Relaxed surfaces of Sc3Sb2Te (Immm)

Miller indices refer to the conventional cell with roughly a = 4.2 Å, b = 5.9 Å, c = 12.5 Å. A slab's termination, or an adsorbate's site, needn't be the most stable one. Unless it was free, the lattice is the bulk crystal's, which may come from another functional.

A (010) slab with Te2 beyond the crystal's formula (Sb16Sc24Te10), relaxed in r2SCAN+rVV10:
50
Lattice="4.1443 0 0 0 24.8892 0 0 0 26.6082" pbc="T T F"
Te 2.072 6.367 7.329
Te 2.072 18.522 7.329
Sb 2.072 10.415 7.367
Sb 2.072 14.474 7.367
Sc 0 8.343 7.607
Sc 0 12.445 7.579
Sc 0 16.546 7.607
Te 0 0 10.216
Sc 2.072 6.135 10.178
Sc 2.072 18.754 10.178
Sb 0 4.084 10.282
Sb 0 20.805 10.282
Sb 0 8.245 10.435
Sc 2.072 10.284 10.355
Te 0 12.445 10.413
Sc 2.072 14.606 10.355
Sb 0 16.644 10.435
Sc 2.072 2.124 10.523
Sc 2.072 22.765 10.523
Sc 0 0 13.304
Sb 2.072 2.045 13.304
Sc 0 4.098 13.304
Te 2.072 6.203 13.304
Sc 0 8.353 13.304
Sb 2.072 10.383 13.304
Sc 0 12.445 13.304
Sb 2.072 14.506 13.304
Sc 0 16.537 13.304
Te 2.072 18.687 13.304
Sc 0 20.791 13.304
Sb 2.072 22.845 13.304
Sc 2.072 2.124 16.085
Sc 2.072 22.765 16.085
Sb 0 8.245 16.174
Te 0 12.445 16.195
Sb 0 16.644 16.174
Sb 0 4.084 16.326
Sc 2.072 10.284 16.253
Sc 2.072 14.606 16.253
Sb 0 20.805 16.326
Te 0 0 16.392
Sc 2.072 6.135 16.43
Sc 2.072 18.754 16.43
Sc 0 8.343 19.001
Sc 0 12.445 19.029
Sc 0 16.546 19.001
Sb 2.072 10.415 19.242
Sb 2.072 14.474 19.242
Te 2.072 6.367 19.279
Te 2.072 18.522 19.279

A (010) slab with Te4 beyond the crystal's formula (Sb16Sc24Te12), relaxed in r2SCAN+rVV10:
52
Lattice="4.1443 0 0 0 24.8892 0 0 0 32.4622" pbc="T T F"
Te 2.856 20.748 8.27
Te 0.074 12.575 10.241
Sb 0.11 16.616 10.219
Te 0.116 24.754 10.238
Sc 2.223 18.642 10.339
Sc 2.207 22.791 10.414
Sc 2.153 14.541 10.514
Sb 0.166 20.684 10.61
Sc 4.143 0.09 13.105
Te 2.078 6.219 13.137
Sc 0.027 12.351 13.097
Sb 2.072 2.138 13.217
Sb 2.091 10.301 13.203
Sc 0.021 16.513 13.203
Sb 2.098 14.469 13.349
Te 2.051 18.672 13.294
Sb 2.039 22.876 13.333
Sc 0.014 8.341 13.446
Sc 0.001 4.099 13.454
Sc 4.068 20.849 13.472
Sb 0.007 16.603 16.131
Te 4.135 0.023 16.241
Sc 2.065 2.128 16.238
Sb 4.141 4.18 16.235
Sc 2.072 6.222 16.231
Sb 0.003 8.265 16.227
Sc 2.079 10.317 16.224
Te 0.01 12.422 16.221
Sc 2.08 14.561 16.237
Sc 2.072 18.667 16.231
Sc 2.064 22.773 16.226
Sb 4.137 20.731 16.331
Sc 4.13 4.103 19.016
Sc 4.143 8.346 19.008
Sc 0.077 16.485 18.99
Sb 2.105 14.458 19.129
Sb 2.046 22.865 19.113
Sb 2.072 10.307 19.246
Te 2.093 18.662 19.168
Sb 2.053 2.143 19.259
Te 2.066 6.226 19.325
Sc 4.123 20.821 19.259
Sc 4.117 0.093 19.365
Sc 0.001 12.355 19.357
Sb 3.978 16.65 21.853
Sc 1.991 22.793 21.949
Sc 1.938 14.542 22.048
Sc 1.921 18.692 22.123
Te 4.028 12.58 22.224
Sb 4.035 20.718 22.244
Te 4.071 24.759 22.221
Te 1.288 16.586 24.192

A (010) slab with Sc3Te5 beyond the crystal's formula (Sb14Sc24Te12), relaxed in r2SCAN+rVV10:
50
Lattice="8.2885 0 0 0 12.4446 0 0 0 29.5352" pbc="T T F"
Te 1.437 8.282 8.686
Te 6.878 8.286 8.764
Te 4.145 0.103 10.139
Te 8.286 12.389 10.149
Sb 4.139 4.054 10.192
Sb -0.001 4.225 10.196
Sb 4.154 8.277 10.411
Sc 2.197 6.114 10.474
Sc 6.087 6.099 10.506
Sc 2.217 10.41 10.453
Sc 6.071 10.419 10.515
Sc 6.294 2.15 10.621
Sc 1.987 2.154 10.614
Sc 8.281 0.011 13.19
Sc 4.145 4.073 13.222
Sc 8.282 4.061 13.206
Sc 4.143 12.428 13.201
Te 2.052 6.233 13.341
Sc 4.157 8.367 13.303
Sb 2.046 10.373 13.252
Sb 6.24 10.379 13.326
Sb 2.073 2.045 13.408
Sb 6.21 2.044 13.413
Te 6.232 6.228 13.36
Sc 8.277 8.352 13.487
Sc 2.084 10.315 16.049
Sb 4.151 4.179 16.122
Sb 8.288 4.177 16.127
Sb 4.121 8.288 16.209
Sc 6.204 10.3 16.232
Te 0.02 12.434 16.194
Te 4.128 12.438 16.175
Sc 6.215 2.149 16.313
Sc 2.078 2.161 16.329
Sc 2.079 6.211 16.345
Sc 6.217 6.239 16.335
Sb 0.027 8.294 16.283
Sc 0.085 4.068 18.921
Sc 4.067 4.073 18.914
Sc 4.274 0.123 19.03
Sc 4.29 8.248 19.02
Sc 8.164 0.108 19.061
Sc 8.143 8.257 19.082
Sb 6.207 10.39 19.124
Sb 2.073 1.997 19.339
Sb 6.222 2.168 19.343
Te 6.216 6.119 19.397
Te 2.075 6.278 19.387
Te 0.635 10.385 20.849
Te 3.483 10.38 20.771
